Relaxed structures from a DFT study of cleavage through a sheet of interstitial H in the (111) plane of Si (Fd-3m); 7.8 H per nm² or 1 per primitive cell of the plane, neutral cell, cut between atomic planes 2.36 Å apart

They can include metastable forms, forms that only their symmetry keeps from distorting, and reference structures, such as a clean host or a free molecule. Many lattices were held, and may come from another functional. Learned potentials proposed many of the starting structures, and made any amorphous part.

A slab (1 H and 12 Si atoms, net moment 1 μB), relaxed in r2SCAN with the first 4 atoms held:
13
Lattice="3.8467 0 0 1.9233 3.3313 0 0 0 29" pbc="T T F"
Si 3.845 0 12.532
Si 1.922 1.111 13.317
Si 1.922 1.111 15.672
Si 3.845 2.221 16.458
Si 1.922 1.111 6.327
Si 3.845 2.221 7.02
Si 3.845 2.221 9.398
Si 3.845 0 10.175
Si 3.845 2.221 18.812
Si 3.845 0 19.595
Si 3.845 0 21.948
Si 1.922 1.111 22.705
H 1.922 1.111 24.199

A periodic cell of the crystal with a sheet of the guest (1 H and 12 Si atoms), relaxed in r2SCAN with its height free:
13
Lattice="3.8467 0 0 1.9233 3.3313 0 0 0 18.8012" pbc="T T T"
Si 1.878 1.061 1.098
H 5.046 2.904 1.07
Si 3.784 2.164 1.911
Si 3.932 2.249 4.243
Si 0.081 0.026 5.006
Si 1.957 3.33 7.363
Si 1.953 1.107 8.146
Si 1.924 1.09 10.502
Si 3.844 2.198 11.287
Si 3.815 2.181 13.643
Si 5.735 3.29 14.427
Si 5.708 3.274 16.784
Si 1.857 1.051 17.551

A periodic cell of the crystal with a sheet of the guest (1 H and 12 Si atoms), relaxed in r2SCAN with its height free:
13
Lattice="3.8467 0 0 1.9233 3.3313 0 0 0 19.0654" pbc="T T T"
Si 2.433 1.39 1.251
Si 4.345 2.495 2.048
Si 4.113 2.365 4.396
Si 0.25 0.135 5.182
Si 0.136 0.068 7.538
Si 2.041 1.168 8.325
Si 1.906 1.089 10.681
Si 3.812 2.189 11.469
Si 3.656 2.096 13.821
Si 5.566 3.199 14.606
Si 5.564 3.211 16.973
Si 1.805 1.044 17.948
H 0.732 0.458 18.934

A periodic cell of the crystal with a sheet of the guest (1 H and 12 Si atoms), relaxed in r2SCAN with its height free:
13
Lattice="3.8467 0 0 1.9233 3.3313 0 0 0 19.8013" pbc="T T T"
H 1.925 1.105 0.008
Si 1.912 1.104 1.742
Si 3.836 2.214 2.45
Si 3.844 2.215 4.801
Si 1.921 3.325 5.584
Si 1.923 3.326 7.942
Si 1.923 1.105 8.728
Si 1.925 1.104 11.082
Si 3.849 2.214 11.867
Si 3.85 2.214 14.225
Si 1.927 3.324 15.007
Si 1.936 3.321 17.359
Si 1.937 1.099 18.065
